Relaxed structures from a DFT study of atomic Cl adsorbed on Ir(111) precovered with 16.5 Si per nm²

They can include metastable forms and reference structures, such as a clean host or a free molecule. Learned potentials proposed many of the starting structures, and made any amorphous part.

A slab (ClIr96Si17), relaxed in rev-vdW-DF2 with the first 64 atoms held:
114
Lattice="10.9144 0 0 -5.4572 9.4522 0 0 0 30" pbc="T T F"
Ir 1.364 0.788 6
Ir 4.093 0.788 6
Ir 6.822 0.788 6
Ir 9.55 0.788 6
Ir 0 3.151 6
Ir 2.729 3.151 6
Ir 5.457 3.151 6
Ir 8.186 3.151 6
Ir -1.364 5.514 6
Ir 1.364 5.514 6
Ir 4.093 5.514 6
Ir 6.822 5.514 6
Ir -2.729 7.877 6
Ir 0 7.877 6
Ir 2.729 7.877 6
Ir 5.457 7.877 6
Ir 0 0 8.228
Ir 2.729 0 8.228
Ir 5.457 0 8.228
Ir 8.186 0 8.228
Ir -1.364 2.363 8.228
Ir 1.364 2.363 8.228
Ir 4.093 2.363 8.228
Ir 6.822 2.363 8.228
Ir -2.729 4.726 8.228
Ir 0 4.726 8.228
Ir 2.729 4.726 8.228
Ir 5.457 4.726 8.228
Ir -4.093 7.089 8.228
Ir -1.364 7.089 8.228
Ir 1.364 7.089 8.228
Ir 4.093 7.089 8.228
Ir 0 1.575 10.456
Ir 2.729 1.575 10.456
Ir 5.457 1.575 10.456
Ir 8.186 1.575 10.456
Ir -1.364 3.938 10.456
Ir 1.364 3.938 10.456
Ir 4.093 3.938 10.456
Ir 6.822 3.938 10.456
Ir -2.729 6.301 10.456
Ir 0 6.301 10.456
Ir 2.729 6.301 10.456
Ir 5.457 6.301 10.456
Ir -4.093 8.665 10.456
Ir -1.364 8.665 10.456
Ir 1.364 8.665 10.456
Ir 4.093 8.665 10.456
Ir 1.364 0.788 12.684
Ir 4.093 0.788 12.684
Ir 6.822 0.788 12.684
Ir 9.55 0.788 12.684
Ir 0 3.151 12.684
Ir 2.729 3.151 12.684
Ir 5.457 3.151 12.684
Ir 8.186 3.151 12.684
Ir -1.364 5.514 12.684
Ir 1.364 5.514 12.684
Ir 4.093 5.514 12.684
Ir 6.822 5.514 12.684
Ir -2.729 7.877 12.684
Ir 0 7.877 12.684
Ir 2.729 7.877 12.684
Ir 5.457 7.877 12.684
Ir 0.004 0.002 14.902
Ir 5.466 0.002 14.916
Ir 8.175 0.002 14.898
Ir -1.37 2.373 14.906
Ir 1.358 2.361 14.878
Ir 4.097 2.357 14.916
Ir 6.809 2.358 14.909
Ir -2.725 4.72 14.902
Ir -0.021 4.71 14.89
Ir 2.738 4.726 14.92
Ir 5.459 4.721 14.91
Ir -4.085 7.086 14.913
Ir -1.366 7.082 14.882
Ir 1.377 7.092 14.92
Ir 4.097 7.083 14.903
Ir -2.731 9.443 14.884
Ir 0.009 1.568 17.149
Ir 2.748 1.586 17.115
Ir 8.2 1.577 17.137
Ir 1.388 3.941 17.124
Ir 6.826 3.962 17.131
Ir 0.031 6.29 17.103
Ir -1.323 8.673 17.107
Ir 4.082 8.658 17.106
Ir 4.105 3.957 17.222
Ir -2.689 6.309 17.156
Ir 2.746 6.309 17.194
Ir 5.46 6.31 17.218
Ir -1.308 3.923 17.31
Ir -4.061 8.672 17.323
Ir 1.403 8.656 17.306
Ir 5.466 1.592 17.429
Si 3.742 0.591 19.147
Si 7 2.512 19.14
Si 2.184 2.89 19.146
Si 7.936 4.892 19.066
Si 0.796 5.171 19.116
Si -0.364 7.536 19.113
Si 5.394 7.944 19.1
Si 9.531 1.636 19.181
Si -2.762 7.656 19.176
Si 1.024 0.777 19.261
Si 4.675 5.343 19.259
Si 3.005 8.818 19.303
Si 6.189 0.194 19.49
Si 4.565 2.956 19.474
Si 2.68 6.459 19.706
Si -1.05 3.892 19.881
Si 6.538 6.27 20.469
Cl 6.686 6.306 22.537

A slab (ClIr96Si17), relaxed in rev-vdW-DF2 with the first 64 atoms held:
114
Lattice="10.9144 0 0 -5.4572 9.4522 0 0 0 30" pbc="T T F"
Ir 1.364 0.788 6
Ir 4.093 0.788 6
Ir 6.822 0.788 6
Ir 9.55 0.788 6
Ir 0 3.151 6
Ir 2.729 3.151 6
Ir 5.457 3.151 6
Ir 8.186 3.151 6
Ir -1.364 5.514 6
Ir 1.364 5.514 6
Ir 4.093 5.514 6
Ir 6.822 5.514 6
Ir -2.729 7.877 6
Ir 0 7.877 6
Ir 2.729 7.877 6
Ir 5.457 7.877 6
Ir 0 0 8.228
Ir 2.729 0 8.228
Ir 5.457 0 8.228
Ir 8.186 0 8.228
Ir -1.364 2.363 8.228
Ir 1.364 2.363 8.228
Ir 4.093 2.363 8.228
Ir 6.822 2.363 8.228
Ir -2.729 4.726 8.228
Ir 0 4.726 8.228
Ir 2.729 4.726 8.228
Ir 5.457 4.726 8.228
Ir -4.093 7.089 8.228
Ir -1.364 7.089 8.228
Ir 1.364 7.089 8.228
Ir 4.093 7.089 8.228
Ir 0 1.575 10.456
Ir 2.729 1.575 10.456
Ir 5.457 1.575 10.456
Ir 8.186 1.575 10.456
Ir -1.364 3.938 10.456
Ir 1.364 3.938 10.456
Ir 4.093 3.938 10.456
Ir 6.822 3.938 10.456
Ir -2.729 6.301 10.456
Ir 0 6.301 10.456
Ir 2.729 6.301 10.456
Ir 5.457 6.301 10.456
Ir -4.093 8.665 10.456
Ir -1.364 8.665 10.456
Ir 1.364 8.665 10.456
Ir 4.093 8.665 10.456
Ir 1.364 0.788 12.684
Ir 4.093 0.788 12.684
Ir 6.822 0.788 12.684
Ir 9.55 0.788 12.684
Ir 0 3.151 12.684
Ir 2.729 3.151 12.684
Ir 5.457 3.151 12.684
Ir 8.186 3.151 12.684
Ir -1.364 5.514 12.684
Ir 1.364 5.514 12.684
Ir 4.093 5.514 12.684
Ir 6.822 5.514 12.684
Ir -2.729 7.877 12.684
Ir 0 7.877 12.684
Ir 2.729 7.877 12.684
Ir 5.457 7.877 12.684
Ir 2.732 0 14.884
Ir 5.465 0.003 14.92
Ir 1.362 2.363 14.878
Ir 4.095 2.355 14.913
Ir 6.81 2.354 14.911
Ir 9.54 2.363 14.894
Ir -0.01 4.718 14.879
Ir 2.737 4.73 14.919
Ir 5.458 4.731 14.921
Ir 8.187 4.719 14.885
Ir -1.356 7.089 14.877
Ir 1.379 7.094 14.922
Ir 4.097 7.082 14.914
Ir 6.82 7.086 14.912
Ir -5.457 9.451 14.898
Ir 2.717 9.45 14.906
Ir 0.018 1.571 17.133
Ir 1.378 3.948 17.142
Ir 6.827 3.957 17.13
Ir -2.681 6.312 17.105
Ir 0.027 6.284 17.106
Ir 4.1 8.644 17.115
Ir -1.327 8.676 17.128
Ir 2.739 1.601 17.151
Ir 8.196 1.565 17.168
Ir -1.324 3.924 17.17
Ir 4.116 3.942 17.178
Ir 2.754 6.307 17.24
Ir -4.061 8.663 17.233
Ir 1.408 8.644 17.32
Ir 5.465 1.595 17.398
Ir 5.531 6.304 17.408
Si 8.012 4.909 19.015
Si 9.582 1.941 19.104
Si 0.654 5.11 19.138
Si -0.308 7.555 19.117
Si -2.743 7.676 19.127
Si 5.404 8.174 19.136
Si 3.75 0.623 19.163
Si 1.099 0.831 19.212
Si 6.937 2.567 19.153
Si 2.159 2.96 19.197
Si 4.221 5.352 19.168
Si 3.034 9.05 19.289
Si 6.178 0.25 19.476
Si 4.539 2.99 19.497
Si 2.393 6.649 19.73
Si 6.26 6.205 20.12
Si -1.127 4.011 20.227
Cl -1.211 4.011 22.319

A slab (Ir96Si17), relaxed in rev-vdW-DF2 with the first 64 atoms held:
113
Lattice="10.9144 0 0 -5.4572 9.4522 0 0 0 30" pbc="T T F"
Ir 1.364 0.788 6
Ir 4.093 0.788 6
Ir 6.822 0.788 6
Ir 9.55 0.788 6
Ir 0 3.151 6
Ir 2.729 3.151 6
Ir 5.457 3.151 6
Ir 8.186 3.151 6
Ir -1.364 5.514 6
Ir 1.364 5.514 6
Ir 4.093 5.514 6
Ir 6.822 5.514 6
Ir -2.729 7.877 6
Ir 0 7.877 6
Ir 2.729 7.877 6
Ir 5.457 7.877 6
Ir 0 0 8.228
Ir 2.729 0 8.228
Ir 5.457 0 8.228
Ir 8.186 0 8.228
Ir -1.364 2.363 8.228
Ir 1.364 2.363 8.228
Ir 4.093 2.363 8.228
Ir 6.822 2.363 8.228
Ir -2.729 4.726 8.228
Ir 0 4.726 8.228
Ir 2.729 4.726 8.228
Ir 5.457 4.726 8.228
Ir -4.093 7.089 8.228
Ir -1.364 7.089 8.228
Ir 1.364 7.089 8.228
Ir 4.093 7.089 8.228
Ir 0 1.575 10.456
Ir 2.729 1.575 10.456
Ir 5.457 1.575 10.456
Ir 8.186 1.575 10.456
Ir -1.364 3.938 10.456
Ir 1.364 3.938 10.456
Ir 4.093 3.938 10.456
Ir 6.822 3.938 10.456
Ir -2.729 6.301 10.456
Ir 0 6.301 10.456
Ir 2.729 6.301 10.456
Ir 5.457 6.301 10.456
Ir -4.093 8.665 10.456
Ir -1.364 8.665 10.456
Ir 1.364 8.665 10.456
Ir 4.093 8.665 10.456
Ir 1.364 0.788 12.684
Ir 4.093 0.788 12.684
Ir 6.822 0.788 12.684
Ir 9.55 0.788 12.684
Ir 0 3.151 12.684
Ir 2.729 3.151 12.684
Ir 5.457 3.151 12.684
Ir 8.186 3.151 12.684
Ir -1.364 5.514 12.684
Ir 1.364 5.514 12.684
Ir 4.093 5.514 12.684
Ir 6.822 5.514 12.684
Ir -2.729 7.877 12.684
Ir 0 7.877 12.684
Ir 2.729 7.877 12.684
Ir 5.457 7.877 12.684
Ir 0.007 0.004 14.913
Ir 5.465 0.002 14.914
Ir 8.181 0.003 14.905
Ir -1.369 2.37 14.91
Ir 1.354 2.358 14.883
Ir 4.097 2.36 14.918
Ir 6.811 2.353 14.905
Ir -2.724 4.719 14.904
Ir -0.018 4.713 14.893
Ir 2.733 4.726 14.918
Ir 5.461 4.715 14.903
Ir -4.082 7.086 14.918
Ir -1.364 7.084 14.876
Ir 1.376 7.092 14.922
Ir 4.095 7.087 14.898
Ir -2.736 9.442 14.883
Ir 2.747 1.587 17.098
Ir 8.199 1.578 17.14
Ir 1.383 3.942 17.136
Ir 6.826 3.962 17.139
Ir 0.027 6.297 17.124
Ir -1.321 8.672 17.085
Ir 4.093 8.654 17.131
Ir 0.003 1.572 17.183
Ir -1.33 3.932 17.242
Ir 4.101 3.964 17.203
Ir -2.69 6.303 17.16
Ir 2.743 6.309 17.187
Ir 5.446 6.303 17.162
Ir 1.406 8.657 17.28
Ir 5.455 1.588 17.442
Ir -4.047 8.673 17.363
Si 3.645 0.52 19.126
Si 6.986 2.487 19.147
Si 2.132 2.831 19.144
Si 7.752 4.963 19.13
Si 0.773 5.164 19.138
Si -0.493 7.513 19.127
Si 5.424 7.855 19.113
Si 9.473 1.581 19.222
Si -2.882 7.534 19.25
Si 0.929 0.751 19.323
Si 4.815 5.326 19.277
Si 2.967 8.755 19.294
Si 4.519 2.942 19.436
Si 6.136 0.141 19.457
Si -1.153 3.908 19.744
Si 2.732 6.377 19.675
Si 6.498 6.343 20.834
